Relaxed surfaces of WSi2 (Pnma)

Miller indices refer to the conventional cell with roughly a = 6.1 Å, b = 3.3 Å, c = 8.2 Å. A slab's termination, or an adsorbate's site, needn't be the most stable one. Unless it was free, the lattice is the bulk crystal's, which may come from another functional.

A (102) slab (24 Si and 12 W atoms), relaxed in r2SCAN:
36
Lattice="3.3413 0 0 0 14.7339 0 0 0 24.6542" pbc="T T F"
Si 0.835 11.174 7.776
Si 2.506 0.002 7.966
Si 2.506 6.805 8.033
Si 2.506 3.778 8.127
W 0.835 1.898 8.548
W 2.506 9.381 8.622
W 2.506 12.456 9.215
W 0.835 5.227 9.264
Si 0.835 7.729 9.564
Si 0.835 14.321 9.9
Si 0.835 10.617 10.144
Si 2.506 1.503 10.384
Si 0.835 3.206 10.781
Si 2.506 8.802 11.192
Si 2.506 5.112 11.269
Si 2.506 11.757 11.609
W 0.835 6.963 12.016
W 2.506 14.296 11.951
W 2.506 2.773 12.638
W 0.835 10.174 12.703
Si 0.835 12.713 13.045
Si 0.835 4.624 13.385
Si 0.835 0.934 13.463
Si 2.506 6.53 13.873
Si 0.835 8.233 14.271
Si 2.506 13.853 14.511
Si 2.506 10.149 14.755
Si 2.506 2.008 15.091
W 2.506 4.509 15.39
W 0.835 12.014 15.439
W 0.835 0.355 16.032
W 2.506 7.838 16.106
Si 0.835 5.958 16.527
Si 0.835 2.931 16.622
Si 0.835 9.734 16.688
Si 2.506 13.296 16.878

A (100) slab (16 Si and 8 W atoms), relaxed in r2SCAN:
24
Lattice="3.3413 0 0 0 8.3554 0 0 0 26.0442" pbc="T T F"
Si 0.835 3.232 7.516
Si 0.835 8.004 7.709
W 2.506 1.45 8.499
W 0.835 5.638 8.562
Si 2.506 3.866 9.162
Si 2.506 7.338 9.521
Si 0.835 1 10.396
Si 0.835 4.489 10.803
W 2.506 2.706 11.506
W 0.835 6.888 11.518
Si 2.506 0.305 12.205
Si 2.506 5.18 12.592
Si 0.835 3.175 13.452
Si 0.835 8.05 13.839
W 2.506 1.467 14.526
W 0.835 5.649 14.538
Si 2.506 3.867 15.241
Si 2.506 7.355 15.648
Si 0.835 1.018 16.523
Si 0.835 4.489 16.882
W 2.506 2.718 17.482
W 0.835 6.905 17.545
Si 2.506 0.352 18.336
Si 2.506 5.123 18.528

A (101) slab (24 Si and 12 W atoms), relaxed in r2SCAN:
36
Lattice="3.3413 0 0 0 10.3263 0 0 0 28.7285" pbc="T T F"
Si 0.835 2.352 7.289
W 2.506 0.409 7.523
Si 0.835 8.853 7.722
Si 2.506 5.615 8.693
W 2.506 3.06 9.089
Si 0.835 1.021 9.342
Si 2.506 9.267 9.648
W 0.835 7.234 9.785
Si 0.835 4.561 10.337
Si 2.506 1.582 11.104
Si 2.506 6.222 11.408
W 0.835 10.048 11.572
W 2.506 3.858 12.281
Si 0.835 7.669 12.353
Si 0.835 2.017 12.771
Si 2.506 9.297 13.44
W 2.506 6.655 13.975
Si 0.835 4.63 14.101
Si 2.506 2.501 14.627
W 0.835 0.476 14.754
Si 0.835 8.161 15.288
Si 2.506 5.114 15.958
W 0.835 3.273 16.448
Si 2.506 9.789 16.376
W 2.506 7.41 17.156
Si 0.835 0.909 17.321
Si 0.835 5.549 17.624
Si 2.506 2.57 18.391
W 2.506 10.223 18.943
Si 0.835 8.19 19.081
Si 2.506 6.11 19.386
W 0.835 4.071 19.64
Si 0.835 1.516 20.036
Si 2.506 8.604 21.006
W 0.835 6.722 21.206
Si 2.506 4.779 21.439

A (011) slab (32 Si and 16 W atoms), relaxed in r2SCAN:
48
Lattice="6.0678 0 0 0 8.9988 0 0 0 26.3495" pbc="T T F"
Si 0.486 0.08 7.561
Si 2.548 4.579 7.561
Si 3.9 1.141 7.81
Si 5.202 5.64 7.81
W 1.626 2.232 8.389
W 1.408 6.731 8.389
W 4.487 3.395 8.798
W 4.615 7.895 8.798
Si 0.72 4.446 9.141
Si 2.313 8.946 9.141
Si 5.654 1.239 9.637
Si 3.448 5.738 9.637
Si 2.603 3.275 10.487
Si 0.431 7.774 10.487
Si 5.234 4.47 10.967
Si 3.868 8.97 10.967
W 1.543 1.046 11.391
W 1.491 5.545 11.391
W 4.561 2.205 11.869
W 4.541 6.704 11.869
Si 0.805 3.279 12.279
Si 2.229 7.778 12.279
Si 5.648 0.005 12.78
Si 3.453 4.504 12.78
Si 2.614 2.013 13.57
Si 0.419 6.513 13.57
Si 5.263 3.239 14.071
Si 3.838 7.738 14.071
W 1.507 4.313 14.481
W 1.527 8.812 14.481
W 4.577 0.972 14.959
W 4.525 5.472 14.959
Si 0.834 2.047 15.383
Si 2.2 6.547 15.383
Si 3.465 3.243 15.863
Si 5.636 7.742 15.863
Si 2.62 0.779 16.712
Si 0.414 5.279 16.712
Si 5.347 2.071 17.209
Si 3.754 6.57 17.209
W 1.581 3.122 17.552
W 1.453 7.621 17.552
W 4.441 4.285 17.961
W 4.66 8.785 17.961
Si 0.866 0.877 18.539
Si 2.168 5.377 18.539
Si 3.52 1.938 18.788
Si 5.581 6.437 18.788
